Relaxed structures: R-3m CdCl2(0001) on R3m KNO3(11-20)

8 cells of CdCl2(0001) on 4 of KNO3(11-20), with [10-10] along [2-201]; the film is strained by +3.1% and −1.9% in the plane and −0.4% along its normal. The learned potential PET-MAD placed the film on the substrate, for up to three pairs of terminations. DFT then relaxed up to 6 Å on each side of the interface, with the rest of the substrate held and the rest of the film rigid, and the same atoms of each slab alone.

The interface (32 Cd, 64 Cl, 28 K, 28 N and 84 O atoms), relaxed in r2SCAN+rVV10:
236
Lattice="-2.9173 6.1993 0 -13.7624 -6.1993 0 0 0 56" pbc="T T F"
O -14.652 -1.62 7.558
O -10.482 -1.621 7.558
O -6.312 -1.621 7.558
O -5.06 4.579 7.558
O -13.977 -3.498 8.412
O -9.807 -3.498 8.412
K -12.563 0.008 8.419
K -8.393 0.008 8.419
K -4.223 0.008 8.419
K -0.053 0.008 8.419
O -8.554 2.702 8.412
O -4.384 2.702 8.412
N -14.672 -2.465 8.482
N -10.502 -2.465 8.482
N -6.332 -2.465 8.482
N -5.079 3.734 8.482
O -15.371 -2.249 9.505
O -11.201 -2.249 9.505
O -7.031 -2.249 9.505
O -5.778 3.95 9.505
O -14.733 0.816 10.069
O -10.563 0.816 10.069
O -6.394 0.816 10.069
O -2.224 0.816 10.069
O -13.301 -0.415 11.133
O -9.131 -0.415 11.133
O -4.961 -0.415 11.133
N -14.262 0.388 11.146
N -10.092 0.388 11.146
N -5.922 0.388 11.146
N -1.752 0.388 11.146
O -3.709 5.784 11.133
K -13.19 -3.166 11.152
K -9.02 -3.166 11.152
K -7.767 3.033 11.152
K -3.597 3.033 11.152
O -14.718 0.8 12.237
O -10.548 0.8 12.237
O -6.378 0.8 12.237
O -2.208 0.8 12.237
O -15.339 -2.277 12.809
O -11.169 -2.277 12.809
O -6.999 -2.277 12.809
O -5.747 3.922 12.809
O -13.915 -3.523 13.902
O -9.745 -3.523 13.902
N -14.875 -2.703 13.902
N -10.705 -2.703 13.902
N -6.535 -2.703 13.902
K -12.569 -0.068 13.902
K -8.4 -0.068 13.902
K -4.23 -0.068 13.902
O -8.493 2.677 13.902
O -4.323 2.677 13.902
N -5.282 3.496 13.902
K -2.977 6.131 13.902
O -15.339 -2.277 14.994
O -11.169 -2.277 14.994
O -6.999 -2.277 14.994
O -5.747 3.922 14.994
O -14.713 0.823 15.527
O -10.543 0.823 15.527
O -6.373 0.823 15.527
O -2.203 0.823 15.527
K -13.196 -3.168 16.62
K -9.026 -3.168 16.62
O -13.289 -0.423 16.62
O -9.119 -0.423 16.62
O -4.949 -0.423 16.62
N -14.248 0.396 16.62
N -10.078 0.396 16.62
N -5.908 0.396 16.62
N -1.738 0.396 16.62
K -7.773 3.031 16.62
K -3.603 3.031 16.62
O -3.697 5.776 16.62
O -14.713 0.823 17.712
O -10.543 0.823 17.712
O -6.373 0.823 17.712
O -2.203 0.823 17.712
O -15.339 -2.277 18.246
O -11.169 -2.277 18.246
O -6.999 -2.277 18.246
O -5.747 3.922 18.246
O -13.915 -3.523 19.338
O -9.745 -3.523 19.338
N -14.875 -2.703 19.338
N -10.705 -2.703 19.338
N -6.535 -2.703 19.338
K -12.569 -0.068 19.338
K -8.4 -0.068 19.338
K -4.23 -0.068 19.338
O -8.493 2.677 19.338
O -4.323 2.677 19.338
N -5.282 3.496 19.338
K -2.977 6.131 19.338
O -15.339 -2.277 20.43
O -11.169 -2.277 20.43
O -6.999 -2.277 20.43
O -5.747 3.922 20.43
O -6.389 0.82 20.94
O -14.698 0.791 21.007
O -10.528 0.809 20.998
O -2.181 0.81 21.002
N -5.919 0.442 22.037
K -7.801 3.055 22.04
K -13.192 -3.191 22.074
K -9.026 -3.165 22.084
O -13.285 -0.425 22.12
O -9.13 -0.417 22.119
O -4.962 -0.364 22.071
N -14.246 0.378 22.102
N -10.08 0.4 22.097
N -1.731 0.392 22.096
K -3.606 3.036 22.079
O -3.697 5.775 22.117
O -6.375 0.916 23.107
O -14.723 0.809 23.178
O -10.549 0.848 23.168
O -2.193 0.835 23.172
O -5.87 4.018 23.643
O -15.342 -2.284 23.713
O -11.245 -2.248 23.738
O -6.997 -2.189 23.688
N -14.619 -2.519 24.718
N -10.456 -2.365 24.709
N -6.259 -2.417 24.683
N -5.181 3.877 24.681
O -13.933 -3.558 24.774
O -9.747 -3.388 24.825
K -12.545 0.084 24.845
K -8.292 0.083 24.803
K -4.25 0.206 24.766
O -8.524 2.723 24.755
O -4.402 2.903 24.791
K -2.937 6.149 24.849
O -10.359 -1.429 25.54
O -14.573 -1.674 25.646
O -6.164 -1.548 25.582
O -5.242 4.735 25.594
Cl -7.662 -0.888 28.139
Cl -4.15 0.621 28.111
Cl -10.812 1.37 28.108
Cl -7.3 2.912 28.079
Cl -14.471 -4.089 28.212
Cl -11.083 -2.529 28.246
Cl -14.216 -0.11 28.243
Cl -3.784 4.5 28.234
Cd -9.533 3.211 29.446
Cd -6.081 4.737 29.487
Cd -13.263 -2.224 29.612
Cd -9.831 -0.668 29.594
Cd -6.375 0.885 29.576
Cd -2.905 2.413 29.619
Cd -10.063 -4.53 29.681
Cd -16.415 0.105 29.737
Cl -5.386 -1.194 30.911
Cl -8.767 -2.71 30.988
Cl -11.999 -0.395 31.044
Cl -2.014 0.338 31.032
Cl -8.594 1.187 30.961
Cl -5.136 2.694 30.983
Cl -12.285 -4.263 31.101
Cl -15.418 -1.981 31.079
Cl -13.248 -2.308 33.975
Cl -9.807 -0.758 33.975
Cl -16.427 0.017 33.975
Cl -6.367 0.792 33.975
Cl -12.986 1.567 33.975
Cl -2.926 2.342 33.975
Cl -9.546 3.117 33.975
Cl -6.105 4.667 33.975
Cd -12.275 -4.363 35.404
Cd -8.835 -2.814 35.404
Cd -15.454 -2.039 35.404
Cd -5.394 -1.264 35.404
Cd -12.014 -0.489 35.404
Cd -1.953 0.286 35.404
Cd -8.573 1.061 35.404
Cd -5.132 2.611 35.404
Cl -14.481 -4.095 36.833
Cl -11.041 -2.545 36.833
Cl -7.6 -0.995 36.833
Cl -14.22 -0.22 36.833
Cl -4.16 0.555 36.833
Cl -10.779 1.33 36.833
Cl -7.338 2.88 36.833
Cl -3.898 4.429 36.833
Cl -12.275 -4.374 39.746
Cl -8.835 -2.824 39.746
Cl -15.454 -2.049 39.746
Cl -5.394 -1.274 39.746
Cl -12.014 -0.499 39.746
Cl -1.954 0.276 39.746
Cl -8.573 1.05 39.746
Cl -5.133 2.6 39.746
Cd -14.482 -4.105 41.175
Cd -11.041 -2.555 41.175
Cd -7.601 -1.006 41.175
Cd -14.22 -0.231 41.175
Cd -4.16 0.544 41.175
Cd -10.78 1.319 41.175
Cd -7.339 2.869 41.175
Cd -3.898 4.419 41.175
Cl -13.247 -2.286 42.605
Cl -9.807 -0.737 42.605
Cl -16.426 0.038 42.605
Cl -6.366 0.813 42.605
Cl -12.986 1.588 42.605
Cl -2.925 2.363 42.605
Cl -9.545 3.138 42.605
Cl -6.104 4.688 42.605
Cl -14.477 -4.185 45.531
Cl -11.036 -2.635 45.531
Cl -7.596 -1.085 45.531
Cl -14.215 -0.31 45.531
Cl -4.155 0.465 45.531
Cl -10.775 1.24 45.531
Cl -7.334 2.789 45.531
Cl -3.893 4.339 45.531
Cd -13.242 -2.369 46.958
Cd -9.801 -0.82 46.958
Cd -16.421 -0.045 46.958
Cd -6.361 0.73 46.958
Cd -12.98 1.505 46.958
Cd -2.92 2.28 46.958
Cd -9.54 3.055 46.958
Cd -6.099 4.605 46.958
Cl -12.269 -4.432 48.394
Cl -8.829 -2.882 48.394
Cl -15.448 -2.107 48.394
Cl -5.388 -1.332 48.394
Cl -12.007 -0.557 48.394
Cl -1.947 0.218 48.394
Cl -8.567 0.993 48.394
Cl -5.126 2.542 48.394

The strained slab of R-3m CdCl2(0001) alone (32 Cd and 64 Cl atoms), relaxed in r2SCAN+rVV10:
96
Lattice="-2.9173 6.1993 0 -13.7624 -6.1993 0 0 0 33.6" pbc="T T F"
Cl -14.485 -4.028 6.687
Cl -11.044 -2.478 6.687
Cl -7.603 -0.928 6.687
Cl -14.223 -0.153 6.687
Cl -4.163 0.622 6.687
Cl -10.782 1.397 6.687
Cl -7.342 2.946 6.687
Cl -3.901 4.496 6.687
Cd -13.247 -2.214 8.118
Cd -9.807 -0.664 8.118
Cd -16.426 0.11 8.118
Cd -6.366 0.885 8.118
Cd -12.986 1.66 8.118
Cd -2.926 2.435 8.118
Cd -9.545 3.21 8.118
Cd -6.104 4.76 8.118
Cl -12.273 -4.273 9.542
Cl -8.832 -2.723 9.542
Cl -15.452 -1.948 9.542
Cl -5.392 -1.173 9.542
Cl -12.011 -0.398 9.542
Cl -1.951 0.377 9.542
Cl -8.571 1.151 9.542
Cl -5.13 2.701 9.542
Cl -13.239 -2.295 12.494
Cl -9.798 -0.745 12.494
Cl -16.418 0.03 12.494
Cl -6.357 0.804 12.494
Cl -12.977 1.579 12.494
Cl -2.917 2.354 12.494
Cl -9.536 3.129 12.494
Cl -6.096 4.679 12.494
Cd -12.266 -4.351 13.923
Cd -8.825 -2.801 13.923
Cd -15.445 -2.026 13.923
Cd -5.385 -1.252 13.923
Cd -12.004 -0.477 13.923
Cd -1.944 0.298 13.923
Cd -8.564 1.073 13.923
Cd -5.123 2.623 13.923
Cl -14.472 -4.082 15.353
Cl -11.031 -2.532 15.353
Cl -7.591 -0.983 15.353
Cl -14.21 -0.208 15.353
Cl -4.15 0.567 15.353
Cl -10.77 1.342 15.353
Cl -7.329 2.892 15.353
Cl -3.888 4.442 15.353
Cl -12.266 -4.362 18.266
Cl -8.825 -2.812 18.266
Cl -15.445 -2.037 18.266
Cl -5.385 -1.262 18.266
Cl -12.005 -0.487 18.266
Cl -1.944 0.288 18.266
Cl -8.564 1.063 18.266
Cl -5.123 2.613 18.266
Cd -14.473 -4.093 19.695
Cd -11.032 -2.543 19.695
Cd -7.591 -0.993 19.695
Cd -14.211 -0.218 19.695
Cd -4.151 0.557 19.695
Cd -10.77 1.332 19.695
Cd -7.33 2.881 19.695
Cd -3.889 4.431 19.695
Cl -13.238 -2.274 21.125
Cl -9.797 -0.724 21.125
Cl -16.417 0.051 21.125
Cl -6.357 0.825 21.125
Cl -12.976 1.6 21.125
Cl -2.916 2.375 21.125
Cl -9.536 3.15 21.125
Cl -6.095 4.7 21.125
Cl -14.468 -4.173 24.05
Cl -11.027 -2.623 24.05
Cl -7.586 -1.073 24.05
Cl -14.206 -0.298 24.05
Cl -4.146 0.477 24.05
Cl -10.765 1.252 24.05
Cl -7.325 2.802 24.05
Cl -3.884 4.351 24.05
Cd -13.233 -2.357 25.477
Cd -9.792 -0.807 25.477
Cd -16.412 -0.032 25.477
Cd -6.351 0.743 25.477
Cd -12.971 1.518 25.477
Cd -2.911 2.292 25.477
Cd -9.53 3.067 25.477
Cd -6.09 4.617 25.477
Cl -12.26 -4.42 26.913
Cl -8.819 -2.87 26.913
Cl -15.439 -2.095 26.913
Cl -5.379 -1.32 26.913
Cl -11.998 -0.545 26.913
Cl -1.938 0.23 26.913
Cl -8.557 1.005 26.913
Cl -5.117 2.555 26.913
